Relaxed structures: P42/nmc ZrO2(101) on Fddd InOF(011)

2 cells of ZrO2(101) on 1 of InOF(011), with [10-1] along [01-1]; the film is strained by +4.5% and −2.0% in the plane and −0.9% along its normal. The learned potential PET-MAD placed the film on the substrate, for up to three pairs of terminations. DFT then relaxed up to 6 Å on each side of the interface, with the rest of the substrate held and the rest of the film rigid, and the same atoms of each slab alone.

The interface (24 F, 24 In, 80 O and 28 Zr atoms), relaxed in r2SCAN+rVV10:
156
Lattice="6.6107 0 0 0 7.0449 0 0 0 53.76" pbc="T T F"
F 4.369 3.369 7.387
O 3.788 6.985 8.042
O 0.454 5.308 8.084
F 6.495 1.102 8.318
In 4.928 5.231 8.469
In 1.721 6.915 8.557
In 4.474 1.783 8.912
In 1.112 3.582 9.132
F 2.927 4.697 9.156
O 2.282 1.841 9.321
O 5.631 3.491 9.588
F 5.237 6.237 10.339
F 1.619 6.456 10.593
O 4.402 1.729 11.191
O 1.199 3.531 11.294
In 2.31 1.734 11.657
In 5.63 3.465 11.721
F 0.316 1.062 12.028
F 3.765 4.471 12.012
In 5.092 7.03 12.307
In 1.816 5.255 12.372
O 2.958 0 12.753
O 6.263 5.284 12.753
F 2.385 2.642 13.64
F 5.69 2.642 13.64
O 5.117 0 14.526
O 1.812 5.284 14.526
In 2.972 0 14.937
In 6.277 5.284 14.937
F 1.054 0.881 15.261
F 4.359 4.403 15.261
In 5.746 1.761 15.584
In 2.441 3.522 15.584
O 3.601 1.761 15.995
O 0.296 3.522 15.995
F 3.028 6.164 16.882
F 6.333 6.164 16.882
O 5.76 1.761 17.768
O 2.455 3.522 17.768
In 3.615 1.761 18.18
In 0.31 3.522 18.18
F 1.697 0.881 18.503
F 5.002 4.403 18.503
In 6.389 0 18.826
In 3.084 5.284 18.826
O 4.244 0 19.238
O 0.939 5.284 19.238
F 0.366 2.642 20.124
F 3.671 2.642 20.124
O 3.072 5.262 21.013
O 6.413 7.013 21.016
In 0.909 5.215 21.422
In 4.26 6.992 21.417
F 2.436 1.052 21.647
F 5.525 4.527 21.873
In 3.641 3.448 22.049
In 0.457 1.717 22.076
O 4.92 1.739 22.444
O 1.51 3.517 22.527
F 1.39 6.354 23.175
F 4.126 6.4 23.496
O 0.474 1.644 24.245
O 3.675 3.408 24.19
In 4.806 1.549 24.578
F 6.583 4.833 24.597
In 1.587 3.379 24.836
In 4.505 5.103 25.238
In 1.019 6.849 25.176
F 2.859 1.246 25.728
O 5.448 6.974 25.701
O 2.431 5.267 25.785
F 5.457 3.051 25.932
O 1.22 3.145 26.955
O 1.025 7.001 27.256
O 4.881 5.012 27.382
O 4.71 1.602 27.834
Zr 2.291 5.088 27.943
Zr 5.939 3.254 28.02
Zr 5.657 6.863 27.993
Zr 2.432 1.561 28.13
O 3.28 6.728 28.572
O 3.095 3.426 28.704
O 0.465 4.993 28.858
O 0.494 1.696 28.993
O 5.492 6.805 30.046
O 5.432 3.388 30.054
O 2.732 1.521 30.287
O 2.552 5.119 30.511
Zr 3.538 3.352 30.884
Zr 3.584 6.807 30.915
Zr 0.081 1.568 31.029
Zr 0.168 5.081 30.989
O 1.034 3.297 31.525
O 0.999 6.878 31.545
O 4.819 1.566 31.85
O 4.853 5.102 31.856
O 3.219 3.334 32.962
O 3.219 6.856 32.962
O 0.434 1.564 33.304
O 0.434 5.087 33.304
Zr 1.347 3.326 33.824
Zr 1.347 6.849 33.824
Zr 4.534 1.568 33.919
Zr 4.534 5.091 33.919
O 5.437 3.331 34.449
O 5.437 6.854 34.449
O 2.66 1.566 34.779
O 2.66 5.088 34.779
O 1.081 3.334 35.893
O 1.081 6.856 35.893
O 4.907 1.564 36.234
O 4.907 5.087 36.234
Zr 2.397 1.568 36.85
Zr 5.82 3.326 36.755
Zr 2.397 5.091 36.85
Zr 5.82 6.849 36.755
O 3.299 3.331 37.38
O 3.299 6.854 37.38
O 0.522 1.566 37.71
O 0.522 5.088 37.71
O 5.554 3.334 38.824
O 5.554 6.856 38.824
O 2.769 1.564 39.165
O 2.769 5.087 39.165
Zr 3.682 3.326 39.686
Zr 3.682 6.849 39.686
Zr 0.259 1.568 39.781
Zr 0.259 5.091 39.781
O 1.161 3.331 40.311
O 1.161 6.854 40.311
O 4.995 1.566 40.641
O 4.995 5.088 40.641
O 3.401 3.327 41.75
O 3.401 6.85 41.75
O 0.579 1.568 42.062
O 0.579 5.091 42.062
Zr 1.504 3.33 42.55
Zr 1.504 6.853 42.55
Zr 4.619 1.567 42.741
Zr 4.619 5.089 42.741
O 5.556 3.329 43.267
O 5.556 6.851 43.267
O 2.734 1.567 43.542
O 2.734 5.089 43.542
O 1.157 3.328 44.581
O 1.157 6.85 44.581
O 4.893 1.566 44.998
O 4.893 5.089 44.998
Zr 5.971 3.328 45.43
Zr 5.971 6.85 45.43
Zr 2.381 1.566 45.637
Zr 2.381 5.088 45.637
O 3.157 3.328 46.319
O 3.157 6.85 46.319
O 0.43 1.568 46.379
O 0.43 5.091 46.379

The strained slab of P42/nmc ZrO2(101) alone (56 O and 28 Zr atoms), relaxed in r2SCAN+rVV10:
84
Lattice="6.6107 0 0 0 7.0449 0 0 0 33.6" pbc="T T F"
O 1.192 3.329 7.236
O 1.192 6.852 7.236
O 5.074 1.567 7.296
O 5.074 5.09 7.296
Zr 5.852 3.328 7.973
Zr 5.852 6.851 7.973
Zr 2.272 1.567 8.173
Zr 2.272 5.089 8.173
O 3.357 3.328 8.609
O 3.357 6.851 8.609
O 0.461 1.568 9.014
O 0.461 5.091 9.014
O 5.504 3.33 10.068
O 5.504 6.852 10.068
O 2.661 1.567 10.331
O 2.661 5.089 10.331
Zr 3.611 3.328 10.864
Zr 3.611 6.85 10.864
Zr 0.122 1.565 11.047
Zr 0.122 5.088 11.047
O 1.049 3.327 11.545
O 1.049 6.849 11.545
O 4.826 1.57 11.845
O 4.826 5.092 11.845
O 3.233 3.333 12.959
O 3.233 6.856 12.959
O 0.448 1.564 13.301
O 0.448 5.087 13.301
Zr 1.361 3.326 13.821
Zr 1.361 6.849 13.821
Zr 4.548 1.568 13.916
Zr 4.548 5.09 13.916
O 5.451 3.331 14.446
O 5.451 6.853 14.446
O 2.674 1.565 14.776
O 2.674 5.088 14.776
O 1.095 3.333 15.89
O 1.095 6.856 15.89
O 4.92 1.564 16.232
O 4.92 5.087 16.232
Zr 2.41 1.568 16.847
Zr 5.834 3.326 16.752
Zr 2.41 5.09 16.847
Zr 5.834 6.849 16.752
O 3.313 3.331 17.377
O 3.313 6.853 17.377
O 0.536 1.565 17.707
O 0.536 5.088 17.707
O 5.568 3.333 18.82
O 5.568 6.856 18.82
O 2.783 1.564 19.162
O 2.783 5.087 19.162
Zr 3.696 3.326 19.683
Zr 3.696 6.849 19.683
Zr 0.273 1.568 19.778
Zr 0.273 5.09 19.778
O 1.175 3.331 20.308
O 1.175 6.853 20.308
O 5.008 1.565 20.638
O 5.008 5.088 20.638
O 3.415 3.327 21.747
O 3.415 6.849 21.747
O 0.593 1.568 22.059
O 0.593 5.091 22.059
Zr 1.518 3.33 22.547
Zr 1.518 6.852 22.547
Zr 4.632 1.567 22.738
Zr 4.632 5.089 22.738
O 5.57 3.329 23.264
O 5.57 6.851 23.264
O 2.748 1.566 23.539
O 2.748 5.089 23.539
O 1.17 3.327 24.578
O 1.17 6.85 24.578
O 4.906 1.566 24.995
O 4.906 5.088 24.995
Zr 5.985 3.327 25.427
Zr 5.985 6.85 25.427
Zr 2.394 1.566 25.634
Zr 2.394 5.088 25.634
O 3.171 3.328 26.316
O 3.171 6.85 26.316
O 0.444 1.568 26.376
O 0.444 5.09 26.376
